Relaxed surfaces of Hf6O (R-3)

Miller indices refer to the conventional cell with roughly a = 5.6 Å, c = 15.3 Å. A slab's termination, or an adsorbate's site, needn't be the most stable one. Unless it was free, the lattice is the bulk crystal's, which may come from another functional.

A (2-1-13) slab (30 Hf and 5 O atoms), relaxed in r2SCAN with the first 14 atoms held:
35
Lattice="6.0182 0 0 2.5603 9.2679 0 0 0 26.2029" pbc="T T F"
O 0 0 11.391
Hf 2.828 2.555 12.389
Hf 3.678 5.625 12.391
Hf 4.525 8.724 12.375
Hf 5.75 1.726 12.831
Hf 6.614 4.824 12.845
Hf 7.461 7.924 12.829
O 2.56 4.28 13.828
Hf 3.678 0.637 14.828
Hf 4.525 3.736 14.812
Hf 5.389 6.835 14.826
Hf 1.443 2.936 15.266
Hf 2.292 6.006 15.268
Hf 3.156 9.105 15.282
Hf 5.379 0.181 7.597
Hf 6.262 3.285 7.61
Hf 7.068 6.361 7.604
Hf 4.096 5.509 8.006
Hf 4.998 8.624 8.038
Hf 3.295 2.402 8.053
O 6.042 4.994 8.981
Hf 1.055 1.356 9.911
Hf 1.973 4.445 9.944
Hf 2.797 7.565 9.901
Hf 4.059 0.541 10.391
Hf 4.924 3.646 10.39
Hf 5.752 6.7 10.396
O 5.113 8.553 16.22
Hf 7.028 8.037 17.225
Hf 5.348 1.865 17.292
Hf 6.202 4.918 17.301
Hf 2.308 1.001 17.549
Hf 4.028 7.213 17.574
Hf 3.224 4.129 17.689
O 5.04 3.591 18.398

A (4-2-23) slab (48 Hf and 8 O atoms), relaxed in r2SCAN:
56
Lattice="9.6151 0 0 1.6025 10.5589 0 0 0 24.5855" pbc="T T F"
Hf 3.279 3.283 7.565
Hf 6.424 3.343 7.662
Hf 9.554 3.318 7.702
Hf 1.627 5.866 7.816
Hf 4.781 5.873 7.813
Hf 8.048 5.85 7.785
O 6.412 9.79 7.947
Hf 4.807 8.827 8.776
Hf 8.01 8.82 8.77
Hf 4.812 1.067 8.885
Hf 1.619 8.843 8.862
O 3.207 4.945 9.021
Hf 7.997 1.045 9.145
Hf 1.634 1.074 9.134
Hf 1.637 3.923 10.228
Hf 4.779 3.896 10.235
O 0.002 0.003 10.258
Hf 8.006 3.933 10.255
Hf 6.443 6.679 10.292
Hf 9.62 6.651 10.341
Hf 3.209 6.701 10.401
Hf 3.198 9.54 11.489
Hf 6.401 9.511 11.547
Hf 9.623 9.516 11.477
Hf 3.21 1.727 11.702
Hf 6.399 1.739 11.696
Hf 9.616 1.754 11.717
O 8.001 5.673 11.676
O 4.819 0.701 12.909
Hf 3.204 4.62 12.869
Hf 6.421 4.635 12.889
Hf 9.61 4.647 12.884
Hf 8.022 7.421 13.039
Hf 1.61 7.392 13.097
Hf 4.799 7.416 13.108
Hf 1.599 10.232 14.185
Hf 4.803 10.282 14.244
Hf 4.814 2.441 14.331
O 3.203 6.371 14.328
Hf 7.98 10.254 14.294
Hf 1.568 2.451 14.358
Hf 8.041 2.478 14.35
Hf 4.823 5.329 15.441
Hf 1.571 5.3 15.451
O 9.613 1.429 15.565
Hf 8.008 5.307 15.701
Hf 3.189 8.09 15.724
Hf 6.413 8.113 15.816
Hf 9.615 8.106 15.81
O 8.01 7.143 16.639
Hf 1.578 0.508 16.769
Hf 4.772 0.524 16.8
Hf 8.039 0.501 16.772
Hf 6.396 3.03 16.923
Hf 3.266 3.056 16.884
Hf 9.541 3.09 17.02

A (2-1-16) slab (36 Hf and 6 O atoms), relaxed in r2SCAN:
42
Lattice="8.1875 0 0 -3.7638 8.8478 0 0 0 24.9502" pbc="T T F"
Hf -0.594 8.426 7.615
Hf 1.758 2.498 7.677
Hf 0.561 5.484 7.689
O 5.081 0.423 7.893
Hf 7.028 1.242 8.027
Hf 5.966 4.297 8.18
Hf 4.715 7.222 8.185
Hf 3.02 4.78 9.334
Hf 4.322 1.864 9.354
Hf 1.855 7.725 9.365
O 5.145 5.662 9.661
Hf 1.457 0.616 9.911
Hf 0.189 3.539 9.927
Hf -0.99 6.577 9.979
Hf 6.785 1.147 11.281
Hf 5.511 4.124 11.258
Hf 4.289 6.999 11.259
O 0.634 2.003 11.528
Hf 2.707 2.892 11.782
Hf 1.466 5.86 11.814
Hf 0.226 8.791 11.82
Hf 1.094 0.478 13.13
Hf -0.146 3.409 13.136
Hf -1.387 6.377 13.168
O 0.686 7.266 13.422
Hf 5.219 2.27 13.691
Hf 3.996 5.145 13.692
Hf 2.722 8.121 13.669
Hf 2.309 2.692 14.971
Hf 1.13 5.729 15.023
Hf -0.138 8.653 15.039
O 4.362 3.607 15.289
Hf -0.535 1.544 15.585
Hf -1.7 4.489 15.616
Hf -3.002 7.405 15.597
Hf 4.792 2.047 16.765
Hf 3.541 4.971 16.77
Hf 2.479 8.026 16.923
O -3.761 8.845 17.057
Hf 1.913 0.843 17.335
Hf 0.759 3.785 17.261
Hf -0.438 6.77 17.273

A (10-10) slab (42 Hf and 7 O atoms), relaxed in r2SCAN:
49
Lattice="5.5513 0 0 0 15.2814 0 0 0 24.6364" pbc="T T F"
Hf 3.894 3.846 7.585
O 0.016 5.087 7.6
Hf 1.686 6.358 7.6
Hf 3.842 8.915 7.611
Hf 1.672 11.488 7.625
Hf 1.757 1.213 7.651
Hf 3.815 14.005 7.67
O 2.742 10.192 9.017
Hf 4.701 1.308 9.145
Hf 1.034 3.759 9.054
Hf 4.549 6.414 9.062
Hf 0.867 8.87 9.127
Hf 4.637 11.483 9.132
Hf 0.892 13.982 9.146
Hf 1.862 1.288 10.715
Hf 3.75 3.788 10.73
Hf 1.803 6.38 10.725
Hf 3.642 8.878 10.695
Hf 1.864 11.504 10.695
Hf 3.729 13.999 10.721
O 0.017 0.001 10.785
Hf 4.652 1.317 12.344
Hf 0.964 3.745 12.314
O 2.776 5.094 12.318
Hf 4.587 6.443 12.322
Hf 0.899 8.871 12.292
Hf 4.611 11.521 12.306
Hf 0.94 13.948 12.33
Hf 1.909 1.309 13.942
Hf 3.748 3.808 13.912
Hf 1.802 6.4 13.906
Hf 3.689 8.9 13.922
O 5.534 10.186 13.851
Hf 1.822 11.47 13.915
Hf 3.687 13.965 13.942
Hf 4.684 1.318 15.509
Hf 0.85 8.88 15.491
Hf 4.659 11.487 15.491
Hf 0.914 13.986 15.504
Hf 1.002 3.774 15.574
Hf 4.517 6.429 15.582
O 2.809 15.277 15.62
Hf 1.71 1.273 17.026
Hf 3.865 3.83 17.036
O 5.535 5.101 17.036
Hf 3.794 8.975 16.985
Hf 1.736 11.464 16.967
Hf 3.879 13.981 17.012
Hf 1.658 6.342 17.051

A (2-1-19) slab (96 Hf and 16 O atoms), relaxed in r2SCAN:
112
Lattice="9.892 0 0 3.1153 18.9761 0 0 0 26.5873" pbc="T T F"
O 9.644 0.049 7.75
Hf 7.647 0.36 7.747
Hf 8.814 6.697 7.84
Hf 9.27 9.82 7.834
Hf 10.313 16.127 7.839
Hf 8.183 3.602 7.875
Hf 9.776 13.014 7.866
Hf 5.149 4.021 8.766
Hf 6.753 13.517 8.777
Hf 4.827 0.835 8.936
Hf 5.984 7.122 8.913
Hf 6.475 10.276 8.913
Hf 7.515 16.646 8.888
Hf 2.54 14.203 9.032
Hf 2.944 17.41 9.042
Hf 0.309 1.547 9.064
O 3.107 4.384 9.06
Hf 0.97 4.744 9.05
Hf 1.359 7.928 9.107
Hf 1.812 11.035 9.117
O 4.687 13.827 9.054
Hf 7.384 2.031 10.231
Hf 7.949 5.19 10.27
Hf 8.497 8.36 10.303
Hf 8.913 11.54 10.272
Hf 9.496 14.662 10.257
Hf 10.057 17.87 10.251
O 6.263 8.704 10.41
O 7.823 18.197 10.405
Hf 3.006 2.745 10.533
Hf 3.548 5.921 10.548
Hf 4.01 9.08 10.531
Hf 4.572 12.226 10.531
Hf 5.11 15.412 10.52
Hf 5.574 18.572 10.56
Hf 10.035 3.235 11.618
Hf 11.586 12.717 11.617
Hf 12.151 15.875 11.639
Hf 9.528 0.042 11.664
Hf 10.598 6.398 11.669
Hf 11.085 9.538 11.696
O 7.79 3.58 11.856
O 9.352 13.073 11.874
Hf 5.024 0.768 12.023
Hf 5.566 3.949 12.006
Hf 6.062 7.144 12.013
Hf 6.565 10.255 12.026
Hf 7.121 13.457 12.016
Hf 7.634 16.631 12.003
Hf 2.187 1.275 13.137
Hf 2.705 4.418 13.128
Hf 3.232 7.602 13.135
Hf 3.742 10.76 13.127
Hf 4.265 13.896 13.102
Hf 4.791 17.072 13.115
O 10.901 7.958 13.308
O 12.464 17.437 13.279
Hf 7.652 2.002 13.46
Hf 8.17 5.144 13.45
Hf 8.682 8.324 13.473
Hf 9.207 11.499 13.485
Hf 9.731 14.635 13.46
Hf 10.241 17.794 13.453
Hf 4.791 2.47 14.581
Hf 5.333 5.652 14.564
Hf 5.839 8.764 14.585
Hf 6.352 11.939 14.572
Hf 6.908 15.141 14.561
Hf 7.41 18.252 14.575
O 2.568 2.839 14.731
O 4.121 12.322 14.714
Hf 9.651 0.021 14.919
Hf 10.722 6.378 14.923
Hf 11.214 9.52 14.949
Hf 12.28 15.858 14.891
Hf 10.215 3.184 14.969
Hf 11.779 12.679 14.97
Hf 6.81 0.498 16.04
Hf 7.899 6.824 16.027
Hf 7.351 3.674 16.054
Hf 8.363 9.983 16.067
Hf 8.9 13.169 16.056
Hf 9.463 16.315 16.056
O 5.65 7.199 16.182
O 7.209 16.691 16.177
Hf 2.409 1.229 16.318
Hf 3.416 7.525 16.336
Hf 3.977 10.734 16.33
Hf 4.56 13.856 16.316
Hf 4.975 17.036 16.284
Hf 2.973 4.389 16.356
Hf 9.387 1.675 17.537
O 7.25 2.036 17.528
Hf 10.049 4.872 17.524
Hf 10.529 7.986 17.545
O 8.785 11.568 17.533
Hf 11.661 14.361 17.471
Hf 12.114 17.468 17.48
Hf 10.933 11.193 17.555
Hf 5.53 5.584 17.652
Hf 5.958 8.749 17.699
Hf 6.998 15.119 17.674
Hf 7.489 18.274 17.674
Hf 5.209 2.399 17.821
Hf 6.72 11.878 17.811
Hf 2.175 2.817 18.712
Hf 3.16 9.269 18.748
Hf 3.696 12.382 18.722
Hf 4.658 18.699 18.748
Hf 2.71 6.059 18.84
O 10.606 6.37 18.838
Hf 4.202 15.575 18.754

A (3-2-15) slab (42 Hf and 7 O atoms), relaxed in r2SCAN:
49
Lattice="6.0182 0 0 2.5603 14.4624 0 0 0 25.7397" pbc="T T F"
Hf 5.429 0.907 7.705
Hf 2.334 0.16 7.982
Hf 6.348 3.879 8.167
O 6.145 10.499 8.433
Hf 3.362 2.959 8.499
Hf 7.161 6.867 8.717
Hf 4.151 5.969 8.91
Hf 1.954 9.917 9.041
Hf 4.983 9.032 9.312
Hf 2.836 13.101 9.578
Hf 5.745 12.084 9.72
O 6.079 5.326 9.816
Hf 1.024 1.623 10.151
Hf 4.029 0.696 10.431
Hf 2.03 4.644 10.682
Hf 4.97 3.794 11.008
Hf 2.831 7.685 11.148
O 6.009 -0.001 11.334
Hf 5.765 6.796 11.479
Hf 3.674 10.696 11.563
Hf 6.622 9.816 11.983
Hf 4.519 13.711 12.137
Hf 7.441 12.87 12.435
Hf 2.83 2.384 12.711
O 2.56 9.135 12.87
Hf 5.748 1.424 13.029
Hf 3.698 5.401 13.304
Hf 6.62 4.56 13.603
Hf 4.516 8.455 13.756
Hf 1.447 7.575 14.177
Hf 5.374 11.475 14.26
O 2.57 3.81 14.406
Hf 2.289 10.585 14.592
Hf 3.608 0.014 14.732
Hf 3.091 13.627 15.058
Hf 4.549 3.112 15.308
Hf 1.536 2.186 15.589
O 5.059 12.945 15.924
Hf 5.394 6.187 16.02
Hf 2.285 5.17 16.162
Hf 6.155 9.239 16.428
Hf 3.167 8.353 16.699
Hf 6.988 12.301 16.83
Hf 3.978 11.404 17.023
Hf 5.216 0.85 17.241
O 4.994 7.772 17.307
Hf 4.791 14.392 17.573
Hf 6.244 3.648 17.758
Hf 3.149 2.902 18.034
